Relaxed structures: I4/mmm TiAl3(112) on P63/mmc Cr2AlC(0001)

1 cell of TiAl3(112) on 4 of Cr2AlC(0001), with [11-1] along [1-100]; the film is strained by +4.7% and −3.2% in the plane and +0.3% along its normal. The learned potential PET-MAD placed the film on the substrate, for up to three pairs of terminations. DFT then relaxed up to 6 Å on each side of the interface, with the rest of the substrate held and the rest of the film rigid, and the same atoms of each slab alone.

The interface (26 Al, 8 C, 16 Cr and 6 Ti atoms), relaxed in r2SCAN+rVV10:
56
Lattice="0 4.8917 0 -5.6485 0 0 0 0 38.4" pbc="T T F"
Al -2.829 1.637 7.092
Al -0.005 1.637 7.092
Al -4.241 4.082 7.092
Al -1.417 4.082 7.092
Cr -4.237 0.818 9.268
Cr -1.412 0.818 9.268
Cr -2.824 3.264 9.268
Cr 0 3.264 9.268
C -2.824 0.004 10.326
C 0 0.004 10.326
C -4.236 2.45 10.326
C -1.412 2.45 10.326
Cr -5.647 1.633 11.407
Cr -2.823 1.633 11.407
Cr -4.235 4.079 11.407
Cr -1.411 4.079 11.407
Al -4.237 0.815 13.491
Al -1.409 0.815 13.491
Al -5.647 3.256 13.488
Al -2.823 3.26 13.489
Cr -5.647 1.628 15.587
Cr -2.823 1.628 15.576
Cr -4.237 4.072 15.571
Cr -1.41 4.072 15.571
C -4.231 2.447 16.649
C -1.416 2.447 16.648
C -5.647 4.89 16.64
C -2.823 4.88 16.629
Cr -4.236 0.809 17.714
Cr -1.41 0.809 17.713
Cr -5.647 3.258 17.719
Cr -2.823 3.268 17.71
Al -2.823 1.585 19.774
Ti -5.647 1.68 19.755
Al -4.247 4.08 19.793
Al -1.399 4.08 19.793
Al -4.226 0.632 22.096
Al -1.421 0.632 22.096
Al -5.647 3.083 22.113
Ti -2.823 3.096 22.061
Al -4.238 2.066 24.376
Al -1.404 2.068 24.374
Ti -5.647 4.513 24.373
Al -2.826 4.511 24.371
Ti -2.823 1.015 26.66
Al -0.002 1.014 26.659
Al -4.228 3.462 26.662
Al -1.414 3.46 26.664
Ti -5.645 2.447 28.949
Al -2.821 2.441 28.914
Al -4.241 4.89 28.951
Al -1.4 4.89 28.952
Al -4.192 1.477 31.215
Al -1.448 1.478 31.218
Ti -2.82 3.863 31.189
Al -5.641 4.011 31.278

The strained slab of I4/mmm TiAl3(112) alone (18 Al and 6 Ti atoms), relaxed in r2SCAN+rVV10:
24
Lattice="0 4.8917 0 -5.6485 0 0 0 0 25.6" pbc="T T F"
Al -2.821 1.516 7
Ti -5.645 1.659 7.132
Al -4.284 4.062 7.085
Al -1.358 4.062 7.085
Al -4.234 0.628 9.35
Al -1.41 0.627 9.35
Ti -2.822 3.07 9.334
Al -5.646 3.085 9.391
Al -4.239 2.055 11.658
Al -1.405 2.057 11.656
Al -2.827 4.5 11.653
Ti 0 4.502 11.655
Ti -2.824 1.004 13.942
Al -0.003 1.002 13.941
Al -1.415 3.449 13.946
Al -4.229 3.45 13.944
Ti -5.646 2.436 16.231
Al -2.822 2.43 16.196
Al -4.242 4.878 16.233
Al -1.401 4.879 16.234
Al -4.193 1.466 18.497
Al -1.449 1.467 18.5
Ti -2.821 3.852 18.471
Al -5.643 4 18.56
